Relaxed structures from a DFT study of a free-standing (001) film of 6 cation layers cut from polar orthorhombic (Pca21) HfO2; polar axis c, with 2 × (O added as a peroxide) on each face per 26 Å² cell, faces named by its polarization as cut

They can include metastable forms, forms that only their symmetry keeps from distorting, and reference structures, such as a clean host or a free molecule. Many lattices were held, and may come from another functional. Learned potentials proposed many of the starting structures, and made any amorphous part.

A film (12 Hf and 28 O atoms), relaxed in r2SCAN+rVV10:
40
Lattice="5.0147 0 0 0 5.2247 0 0 0 29.7" pbc="T T F"
O 3.106 4.207 7.004
O 2.03 5.118 7.025
O 4.506 1.549 7.47
O 0.587 2.581 7.473
Hf 1.169 0.81 8.518
Hf 3.916 3.3 8.55
O 2.534 2.031 9.453
O 2.566 4.635 9.565
O 0.027 4.707 9.695
O 0.046 2.084 10.097
Hf 3.607 0.764 10.869
Hf 1.449 3.407 10.884
O 2.851 2.42 11.939
O 2.14 5.069 11.984
O 4.636 0.762 12.628
O 0.324 3.416 12.597
Hf 3.942 2.447 13.687
Hf 1.054 5.062 13.706
O 2.47 1.118 14.605
O 2.519 3.715 14.598
O 0.012 1.233 15.102
O 4.978 3.83 15.095
Hf 1.435 2.501 16.013
Hf 3.561 5.111 15.994
O 2.837 1.536 17.1
O 2.124 4.19 17.071
O 4.641 5.099 17.72
O 0.347 2.524 17.762
Hf 3.956 1.541 18.817
Hf 1.1 4.183 18.832
O 2.553 2.864 19.603
O 2.534 0.242 20.005
O 0.059 0.314 20.135
O 0.026 2.918 20.248
Hf 1.408 1.649 21.15
Hf 3.676 4.14 21.182
O 3.093 2.368 22.226
O 1.998 3.4 22.229
O 0.598 0.741 22.696
O 4.536 5.057 22.677

A film (12 Hf and 28 O atoms), relaxed in r2SCAN+rVV10:
40
Lattice="5.0147 0 0 0 5.2247 0 0 0 30.6" pbc="T T F"
O 4.089 3.395 7.008
O 0.529 0.489 7.597
O 1.61 1.534 7.638
O 3.155 3.576 8.147
Hf 4.833 2.301 8.526
Hf 2.019 5.108 8.962
O 3.61 1.012 9.417
O 0.513 3.795 9.821
O 0.975 1.245 10.255
O 2.799 4.238 10.785
Hf 4.45 0.165 11.185
Hf 1.635 2.775 11.554
O 3.276 1.621 11.95
O 0.089 3.88 12.522
O 0.569 1.198 12.825
O 2.384 3.464 13.445
Hf 4.057 2.325 13.793
Hf 1.217 4.941 14.194
O 2.889 0.845 14.533
O 4.692 3.822 15.165
O 0.172 1.287 15.439
O 1.976 4.263 16.072
Hf 3.647 0.168 16.41
Hf 0.807 2.784 16.812
O 2.48 1.644 17.159
O 4.295 3.91 17.779
O 4.776 1.228 18.083
O 1.588 3.488 18.655
Hf 3.23 2.334 19.05
Hf 0.415 4.944 19.419
O 2.066 0.871 19.819
O 3.89 3.862 20.35
O 4.352 1.313 20.784
O 1.254 4.097 21.188
Hf 2.846 0 21.642
Hf 0.031 2.807 22.079
O 1.712 1.536 22.455
O 3.254 3.573 22.966
O 4.335 4.618 23.008
O 0.773 1.704 23.592
